Relaxed structures: I4/mmm In(101) on Immm RbO(011)

12 cells of In(101) on 6 of RbO(011), with [1-1-1] along [11-1]; the film is strained by +1.3% and −1.3% in the plane and +0.2% along its normal. The learned potential PET-MAD placed the film on the substrate, for up to three pairs of terminations. DFT then relaxed up to 6 Å on each side of the interface, with the rest of the substrate held and the rest of the film rigid, and the same atoms of each slab alone.

The interface (In60O48Rb48), relaxed in r2SCAN+rVV10:
156
Lattice="4.14 9.2067 0 -10.3501 4.6033 0 0 0 43.2" pbc="T T F"
Rb -0.013 1.628 6.512
Rb -6.223 6.231 6.512
Rb -2.083 6.231 6.512
Rb 2.057 6.231 6.512
Rb -4.153 10.835 6.512
Rb -0.013 10.835 6.512
O -8.296 4.455 7.067
O -4.156 4.455 7.067
O -0.016 4.455 7.067
O -6.226 9.058 7.067
O -2.086 9.058 7.067
O 2.054 9.058 7.067
O -8.297 5.443 8.215
O -4.157 5.443 8.215
O -0.017 5.443 8.215
O -6.227 10.047 8.215
O -2.087 10.047 8.215
O 2.053 10.047 8.215
Rb -6.222 3.648 8.757
Rb -2.082 3.648 8.757
Rb -8.292 8.251 8.757
Rb -4.152 8.251 8.757
Rb -0.012 8.251 8.757
Rb -6.222 12.854 8.757
Rb -8.28 5.509 11.079
Rb -4.14 5.509 11.079
Rb 0 5.509 11.079
Rb -6.21 10.112 11.079
Rb -2.07 10.112 11.079
Rb 2.07 10.112 11.079
O -6.21 3.704 11.615
O -2.07 3.704 11.615
O -8.28 8.307 11.615
O -4.14 8.307 11.615
O 0 8.307 11.615
O -6.21 12.911 11.615
O 0 0.08 12.771
O -6.21 4.683 12.771
O -2.07 4.683 12.771
O 2.07 4.683 12.771
O -4.14 9.287 12.771
O 0 9.287 12.771
Rb -4.14 2.878 13.308
Rb 0 2.878 13.308
Rb -6.21 7.481 13.308
Rb -2.07 7.481 13.308
Rb 2.07 7.481 13.308
Rb -4.14 12.085 13.308
Rb 0 0.149 15.62
Rb -6.21 4.752 15.62
Rb -2.07 4.752 15.62
Rb 2.07 4.752 15.62
Rb -4.14 9.356 15.62
Rb 0 9.356 15.62
O -4.14 2.947 16.156
O 0 2.947 16.156
O -6.21 7.55 16.156
O -2.07 7.55 16.156
O 2.07 7.55 16.156
O -4.14 12.154 16.156
O -8.28 3.926 17.312
O -4.14 3.926 17.312
O 0 3.927 17.312
O -6.21 8.53 17.312
O -2.07 8.53 17.312
O 2.07 8.53 17.312
Rb -2.068 2.125 17.866
Rb -8.278 6.728 17.863
Rb -4.137 6.727 17.862
Rb 0.002 6.728 17.863
Rb -6.209 11.333 17.864
Rb -2.068 11.333 17.867
Rb -8.251 4.001 20.192
Rb -4.113 4.002 20.19
Rb 0.025 4.003 20.183
Rb -6.182 8.604 20.179
Rb -2.041 8.603 20.187
Rb 2.098 8.604 20.191
O -2.041 2.162 20.748
O -8.254 6.764 20.735
O -4.116 6.76 20.73
O 0.025 6.763 20.727
O -6.178 11.37 20.733
O -2.037 11.369 20.754
O -6.179 3.202 21.808
O -2.038 3.208 21.796
O -8.251 7.808 21.784
O -4.115 7.798 21.784
O 0.028 7.793 21.789
O -6.178 12.4 21.797
Rb 0.04 1.405 22.52
Rb -6.191 6.008 22.516
Rb -2.05 6 22.516
Rb 2.102 5.992 22.502
Rb -4.112 10.595 22.502
Rb 0.04 10.607 22.519
In -6.287 3.189 25.782
In -2.983 3.575 25.868
In 0.282 3.962 25.884
In -6.798 8.924 25.919
In -5.477 12.045 25.893
In -8.197 5.879 26.019
In -1.18 0.89 26.097
In -4.854 6.269 26.078
In 1.626 7.059 26.091
In -3.543 9.311 26.062
In -0.304 9.7 26.144
In -1.595 6.662 26.165
In -3.751 11.348 28.636
In -4.64 2.528 28.651
In -1.359 2.894 28.66
In -9.798 4.778 28.701
In -6.534 5.147 28.675
In -3.247 5.526 28.723
In 0.069 5.905 28.731
In -8.437 7.859 28.653
In -5.177 8.246 28.702
In -6.998 10.923 28.678
In -1.887 8.636 28.764
In 1.415 9.01 28.76
In -2.745 1.673 31.303
In 0.532 2.057 31.303
In -7.92 3.975 31.303
In -4.643 4.359 31.303
In -1.365 4.742 31.303
In 1.912 5.126 31.303
In -6.54 7.044 31.303
In -3.263 7.428 31.303
In 0.015 7.811 31.303
In 3.292 8.195 31.303
In -5.16 10.113 31.303
In -1.883 10.496 31.303
In -0.996 0.915 33.937
In -6.171 3.217 33.937
In -2.894 3.6 33.937
In 0.384 3.984 33.937
In -8.069 5.902 33.937
In -4.791 6.285 33.937
In -1.514 6.669 33.937
In 1.764 7.053 33.937
In -6.689 8.971 33.937
In -3.411 9.354 33.937
In -0.134 9.738 33.937
In -5.309 12.04 33.937
In -4.416 2.465 36.644
In -1.139 2.849 36.644
In -9.591 4.767 36.644
In -6.314 5.151 36.644
In -3.036 5.534 36.644
In 0.241 5.918 36.644
In -8.211 7.836 36.644
In -4.934 8.22 36.644
In -1.656 8.603 36.644
In 1.621 8.987 36.644
In -6.831 10.905 36.644
In -3.554 11.289 36.644

The strained slab of I4/mmm In(101) alone (In60), relaxed in r2SCAN+rVV10:
60
Lattice="4.14 9.2067 0 -10.3501 4.6033 0 0 0 24" pbc="T T F"
In -1.17 0.925 6.677
In -6.339 3.231 6.676
In -3.063 3.613 6.677
In 0.212 3.994 6.678
In -8.24 5.914 6.676
In -4.96 6.3 6.677
In -1.681 6.683 6.678
In 1.596 7.064 6.677
In -6.862 8.982 6.679
In -3.584 9.367 6.68
In -0.308 9.748 6.679
In -5.476 12.053 6.677
In -4.666 2.512 9.386
In -1.391 2.894 9.386
In -9.844 4.811 9.384
In -6.564 5.196 9.384
In -3.285 5.581 9.385
In -0.005 5.964 9.386
In -8.466 7.879 9.386
In -5.189 8.264 9.386
In -1.912 8.646 9.386
In 1.367 9.03 9.385
In -7.077 10.952 9.386
In -3.801 11.335 9.386
In -2.84 1.716 11.99
In 0.438 2.099 11.99
In -8.015 4.017 11.99
In -4.737 4.401 11.99
In -1.46 4.784 11.99
In 1.818 5.168 11.99
In -6.635 7.086 11.99
In -3.357 7.47 11.99
In -0.08 7.853 11.99
In 3.198 8.237 11.99
In -5.255 10.155 11.99
In -1.977 10.539 11.99
In -1.091 0.957 14.624
In -6.266 3.259 14.624
In -2.988 3.642 14.624
In 0.289 4.026 14.624
In -8.163 5.944 14.624
In -4.886 6.328 14.624
In -1.608 6.711 14.624
In 1.669 7.095 14.624
In -6.783 9.013 14.624
In -3.506 9.397 14.624
In -0.228 9.78 14.624
In -5.403 12.082 14.624
In -4.511 2.508 17.331
In -1.234 2.891 17.331
In -9.686 4.809 17.331
In -6.409 5.193 17.331
In -3.131 5.577 17.331
In 0.146 5.96 17.331
In -8.306 7.878 17.331
In -5.029 8.262 17.331
In -1.751 8.645 17.331
In 1.526 9.029 17.331
In -6.926 10.947 17.331
In -3.649 11.331 17.331
